Relaxed structures from a DFT study of interstitial H in BN (F-43m)

They can include metastable forms, forms that only their symmetry keeps from distorting, and reference structures, such as a clean host or a free molecule. Many lattices were held, and may come from another functional. Learned potentials proposed many of the starting structures, and made any amorphous part.

A supercell with the defect (48 B, 1 H and 48 N atoms, charge -1), relaxed in r2SCAN:
97
Lattice="7.2196 -3.6098 3.6098 7.2196 -1.8049 -5.4147 0 9.0245 -1.8049" pbc="T T T"
N 8.125 4.513 -6.312
N 6.318 6.323 -6.314
B 7.224 -1.802 -5.411
B 7.22 1.803 -5.41
B 9.024 3.607 -5.412
B 7.217 5.42 -5.416
B 5.418 7.225 -5.413
N 8.125 -0.909 -4.517
N 6.321 0.9 -4.515
N 9.931 0.9 -4.518
N 8.126 2.706 -4.517
N 6.315 4.523 -4.523
N 9.929 4.51 -4.51
N 4.512 6.321 -4.513
B 10.828 -3.61 -3.607
B 9.024 -1.804 -3.609
B 7.242 0.017 -3.593
B 10.821 -0.005 -3.609
B 5.419 1.811 -3.626
B 9.009 1.782 -3.594
B 12.634 1.803 -3.6
B 7.215 3.608 -3.628
B 10.83 3.604 -3.61
B 5.409 5.419 -3.612
B 9.023 5.412 -3.607
B 3.607 7.221 -3.606
N 6.29 2.739 -2.788
N 8.123 -2.708 -2.707
N 11.734 -2.713 -2.703
N 6.32 -0.905 -2.709
N 9.931 -0.914 -2.707
N 13.536 -0.907 -2.703
N 4.518 0.906 -2.707
N 8.157 0.871 -2.74
N 11.727 0.903 -2.705
N 9.934 2.707 -2.711
N 4.499 4.527 -2.713
N 8.123 4.511 -2.707
N 2.712 6.32 -2.698
N 6.317 6.322 -2.711
B 12.64 -3.61 -1.8
B 7.218 -1.8 -1.807
B 10.824 -1.804 -1.809
B 5.418 -0.014 -1.8
B 9.007 0.016 -1.826
B 12.628 0.002 -1.807
B 3.6 1.808 -1.806
B 10.822 1.805 -1.806
B 1.801 3.613 -1.809
B 5.415 3.611 -1.812
B 9.041 3.607 -1.803
B 3.605 5.42 -1.804
B 7.218 5.426 -1.805
B 1.803 7.221 -1.802
B 7.018 2.006 -1.605
N 11.736 -4.512 -0.902
N 9.929 -2.709 -0.902
N 4.506 -0.911 -0.899
N 8.123 -0.907 -0.905
N 11.724 -0.902 -0.912
N 6.289 0.824 -0.872
N 2.707 0.899 -0.903
N 9.928 0.901 -0.906
N 0.905 2.707 -0.902
N 4.468 2.708 -0.905
H 6.335 2.688 -0.923
N 8.2 2.736 -0.875
N 2.703 4.517 -0.904
N 9.938 4.522 -0.902
N 6.32 4.561 -0.904
N 4.51 6.32 -0.898
B 10.835 -3.604 0.004
B 5.411 -1.806 0.003
B 9.024 -1.801 -0.005
B 3.607 -0.002 0.004
B 7.214 -0.017 -0.002
B 10.822 0.005 -0.007
B 1.807 1.803 0.003
B 5.415 1.8 -0.001
B 9.037 1.808 -0.004
B 3.597 3.605 -0.003
B 7.224 3.609 -0.001
B 5.418 5.424 0
N 8.128 -2.703 0.903
N 2.708 -0.906 0.906
N 6.317 -0.914 0.914
N 9.923 -0.901 0.896
N 4.501 0.895 0.916
N 8.12 0.903 0.901
N 4.516 4.511 0.9
N 8.127 4.522 0.913
N 6.318 2.706 0.951
B 9.025 -3.609 1.808
B 7.22 -1.806 1.81
B 5.411 -0.004 1.809
B 7.216 1.805 1.816
N 6.321 -2.706 2.714

A supercell with the defect (48 B, 1 H and 48 N atoms, charge -1), relaxed in HSE06:
97
Lattice="7.2196 -3.6098 3.6098 7.2196 -1.8049 -5.4147 0 9.0245 -1.8049" pbc="T T T"
N 8.125 4.513 -6.312
N 6.318 6.323 -6.314
B 7.224 -1.802 -5.411
B 7.22 1.803 -5.41
B 9.024 3.607 -5.412
B 7.217 5.42 -5.416
B 5.418 7.225 -5.413
N 8.125 -0.91 -4.518
N 6.322 0.9 -4.515
N 9.932 0.9 -4.519
N 8.126 2.706 -4.517
N 6.316 4.522 -4.522
N 9.929 4.51 -4.51
N 4.512 6.321 -4.513
B 10.828 -3.61 -3.607
B 9.025 -1.804 -3.61
B 7.244 0.016 -3.594
B 10.821 -0.005 -3.608
B 5.419 1.81 -3.625
B 9.01 1.781 -3.595
B 12.634 1.803 -3.599
B 7.216 3.608 -3.627
B 10.83 3.604 -3.61
B 5.409 5.419 -3.612
B 9.023 5.412 -3.607
B 3.607 7.22 -3.606
N 6.29 2.74 -2.784
N 8.124 -2.708 -2.707
N 11.735 -2.713 -2.703
N 6.32 -0.905 -2.71
N 9.932 -0.915 -2.707
N 13.536 -0.908 -2.703
N 4.518 0.906 -2.707
N 8.161 0.867 -2.744
N 11.727 0.902 -2.705
N 9.933 2.706 -2.711
N 4.498 4.527 -2.713
N 8.123 4.511 -2.708
N 2.711 6.32 -2.698
N 6.317 6.322 -2.711
B 12.64 -3.61 -1.8
B 7.218 -1.8 -1.807
B 10.826 -1.805 -1.809
B 5.418 -0.013 -1.801
B 9.008 0.014 -1.828
B 12.629 0.001 -1.807
B 3.6 1.807 -1.806
B 10.822 1.805 -1.806
B 1.802 3.613 -1.808
B 5.413 3.613 -1.813
B 9.041 3.607 -1.804
B 3.605 5.42 -1.804
B 7.218 5.426 -1.805
B 1.804 7.221 -1.802
B 7.01 2.014 -1.597
N 11.736 -4.512 -0.902
N 9.93 -2.709 -0.902
N 4.506 -0.911 -0.9
N 8.123 -0.907 -0.905
N 11.725 -0.903 -0.912
N 6.289 0.827 -0.871
N 2.707 0.899 -0.904
N 9.928 0.9 -0.906
N 0.905 2.707 -0.903
N 4.468 2.708 -0.906
H 6.33 2.693 -0.919
N 8.197 2.737 -0.874
N 2.703 4.517 -0.904
N 9.938 4.521 -0.902
N 6.319 4.561 -0.904
N 4.51 6.32 -0.899
B 10.835 -3.605 0.003
B 5.411 -1.806 0.003
B 9.024 -1.801 -0.005
B 3.607 -0.002 0.004
B 7.215 -0.016 -0.002
B 10.823 0.004 -0.007
B 1.807 1.803 0.003
B 5.412 1.799 0.001
B 9.037 1.807 -0.004
B 3.598 3.606 -0.003
B 7.225 3.611 0.001
B 5.418 5.424 0
N 8.128 -2.703 0.902
N 2.708 -0.906 0.906
N 6.318 -0.913 0.913
N 9.924 -0.901 0.896
N 4.501 0.895 0.916
N 8.12 0.903 0.901
N 4.516 4.511 0.9
N 8.127 4.522 0.913
N 6.317 2.706 0.95
B 9.025 -3.609 1.807
B 7.22 -1.806 1.81
B 5.411 -0.004 1.809
B 7.216 1.805 1.816
N 6.321 -2.706 2.714

A supercell with the defect (48 B, 1 H and 48 N atoms, charge -1), relaxed in PBEsol:
97
Lattice="7.2196 -3.6098 3.6098 7.2196 -1.8049 -5.4147 0 9.0245 -1.8049" pbc="T T T"
N 8.125 4.514 -6.312
N 6.318 6.323 -6.314
B 7.222 -1.802 -5.411
B 7.219 1.803 -5.411
B 9.025 3.609 -5.413
B 7.216 5.421 -5.416
B 5.416 7.224 -5.413
N 8.122 -0.905 -4.513
N 6.32 0.899 -4.515
N 9.927 0.902 -4.513
N 8.126 2.707 -4.518
N 6.315 4.524 -4.522
N 9.929 4.512 -4.51
N 4.511 6.321 -4.513
B 10.826 -3.609 -3.607
B 9.023 -1.802 -3.608
B 7.234 0.016 -3.594
B 10.821 -0.003 -3.608
B 5.417 1.811 -3.627
B 9.01 1.79 -3.595
B 12.634 1.803 -3.6
B 7.215 3.61 -3.629
B 10.83 3.606 -3.611
B 5.409 5.419 -3.611
B 9.023 5.413 -3.607
B 3.605 7.221 -3.605
N 6.295 2.734 -2.79
N 8.123 -2.707 -2.706
N 11.733 -2.711 -2.703
N 6.319 -0.905 -2.71
N 9.927 -0.909 -2.706
N 13.536 -0.907 -2.702
N 4.517 0.907 -2.706
N 8.141 0.887 -2.723
N 11.726 0.903 -2.704
N 9.934 2.708 -2.712
N 4.502 4.524 -2.711
N 8.123 4.512 -2.708
N 2.712 6.32 -2.697
N 6.316 6.322 -2.711
B 12.638 -3.61 -1.801
B 7.217 -1.801 -1.806
B 10.823 -1.803 -1.808
B 5.415 -0.015 -1.8
B 9.009 0.014 -1.818
B 12.628 0.002 -1.806
B 3.598 1.808 -1.804
B 10.822 1.805 -1.805
B 1.802 3.613 -1.808
B 5.424 3.603 -1.803
B 9.043 3.61 -1.803
B 3.606 5.419 -1.803
B 7.218 5.427 -1.805
B 1.802 7.222 -1.803
B 7.061 1.963 -1.648
N 11.735 -4.511 -0.902
N 9.929 -2.709 -0.902
N 4.504 -0.91 -0.899
N 8.124 -0.908 -0.903
N 11.723 -0.902 -0.912
N 6.294 0.822 -0.876
N 2.706 0.9 -0.902
N 9.929 0.9 -0.904
N 0.905 2.707 -0.902
N 4.466 2.708 -0.904
H 6.339 2.684 -0.929
N 8.202 2.732 -0.879
N 2.704 4.518 -0.903
N 9.937 4.523 -0.902
N 6.32 4.562 -0.905
N 4.51 6.32 -0.898
B 10.834 -3.603 0.004
B 5.41 -1.806 0.004
B 9.025 -1.802 -0.003
B 3.607 0 0.005
B 7.213 -0.018 0
B 10.824 0.004 -0.005
B 1.805 1.804 0.004
B 5.422 1.808 -0.008
B 9.04 1.808 -0.001
B 3.596 3.607 -0.002
B 7.216 3.602 -0.009
B 5.418 5.424 -0.001
N 8.128 -2.702 0.903
N 2.706 -0.904 0.907
N 6.317 -0.913 0.915
N 9.924 -0.901 0.897
N 4.502 0.898 0.914
N 8.12 0.903 0.902
N 4.515 4.511 0.9
N 8.126 4.521 0.912
N 6.318 2.705 0.951
B 9.024 -3.609 1.809
B 7.219 -1.806 1.811
B 5.41 -0.002 1.809
B 7.216 1.806 1.817
N 6.32 -2.706 2.714

A supercell with the defect (48 B, 1 H and 48 N atoms, charge -1), relaxed in RPBE:
97
Lattice="7.2196 -3.6098 3.6098 7.2196 -1.8049 -5.4147 0 9.0245 -1.8049" pbc="T T T"
N 8.125 4.513 -6.312
N 6.318 6.323 -6.314
B 7.223 -1.802 -5.411
B 7.219 1.803 -5.41
B 9.024 3.609 -5.413
B 7.217 5.42 -5.416
B 5.417 7.224 -5.413
N 8.123 -0.906 -4.514
N 6.32 0.899 -4.515
N 9.928 0.902 -4.514
N 8.126 2.707 -4.517
N 6.315 4.523 -4.523
N 9.929 4.511 -4.51
N 4.511 6.321 -4.513
B 10.827 -3.609 -3.607
B 9.023 -1.802 -3.609
B 7.236 0.017 -3.593
B 10.821 -0.003 -3.608
B 5.417 1.81 -3.627
B 9.009 1.788 -3.594
B 12.634 1.803 -3.6
B 7.216 3.61 -3.629
B 10.831 3.605 -3.611
B 5.409 5.418 -3.611
B 9.023 5.413 -3.607
B 3.606 7.221 -3.606
N 6.294 2.736 -2.79
N 8.123 -2.708 -2.707
N 11.733 -2.711 -2.703
N 6.319 -0.905 -2.71
N 9.928 -0.91 -2.706
N 13.536 -0.907 -2.702
N 4.518 0.907 -2.707
N 8.143 0.885 -2.726
N 11.726 0.903 -2.705
N 9.934 2.708 -2.712
N 4.501 4.524 -2.711
N 8.123 4.512 -2.708
N 2.712 6.32 -2.697
N 6.316 6.322 -2.711
B 12.638 -3.61 -1.801
B 7.218 -1.8 -1.806
B 10.823 -1.803 -1.808
B 5.416 -0.015 -1.8
B 9.007 0.015 -1.82
B 12.628 0.002 -1.807
B 3.599 1.808 -1.805
B 10.822 1.805 -1.805
B 1.802 3.613 -1.808
B 5.423 3.604 -1.805
B 9.043 3.609 -1.803
B 3.606 5.419 -1.804
B 7.218 5.427 -1.805
B 1.803 7.222 -1.803
B 7.048 1.976 -1.635
N 11.735 -4.512 -0.902
N 9.929 -2.709 -0.902
N 4.505 -0.911 -0.899
N 8.124 -0.908 -0.904
N 11.723 -0.902 -0.912
N 6.293 0.822 -0.875
N 2.706 0.899 -0.902
N 9.929 0.9 -0.904
N 0.905 2.707 -0.902
N 4.467 2.708 -0.904
H 6.339 2.683 -0.928
N 8.203 2.733 -0.878
N 2.704 4.518 -0.903
N 9.938 4.523 -0.902
N 6.32 4.562 -0.904
N 4.51 6.32 -0.898
B 10.835 -3.603 0.004
B 5.411 -1.806 0.003
B 9.025 -1.801 -0.004
B 3.607 0 0.005
B 7.214 -0.018 0
B 10.824 0.004 -0.005
B 1.805 1.804 0.004
B 5.421 1.806 -0.007
B 9.039 1.808 -0.002
B 3.596 3.606 -0.002
B 7.218 3.603 -0.007
B 5.418 5.424 0
N 8.128 -2.702 0.903
N 2.707 -0.904 0.907
N 6.317 -0.913 0.915
N 9.924 -0.901 0.897
N 4.502 0.897 0.914
N 8.12 0.903 0.901
N 4.516 4.511 0.9
N 8.126 4.521 0.912
N 6.318 2.705 0.951
B 9.024 -3.609 1.809
B 7.219 -1.806 1.811
B 5.41 -0.002 1.809
B 7.216 1.805 1.817
N 6.32 -2.706 2.714
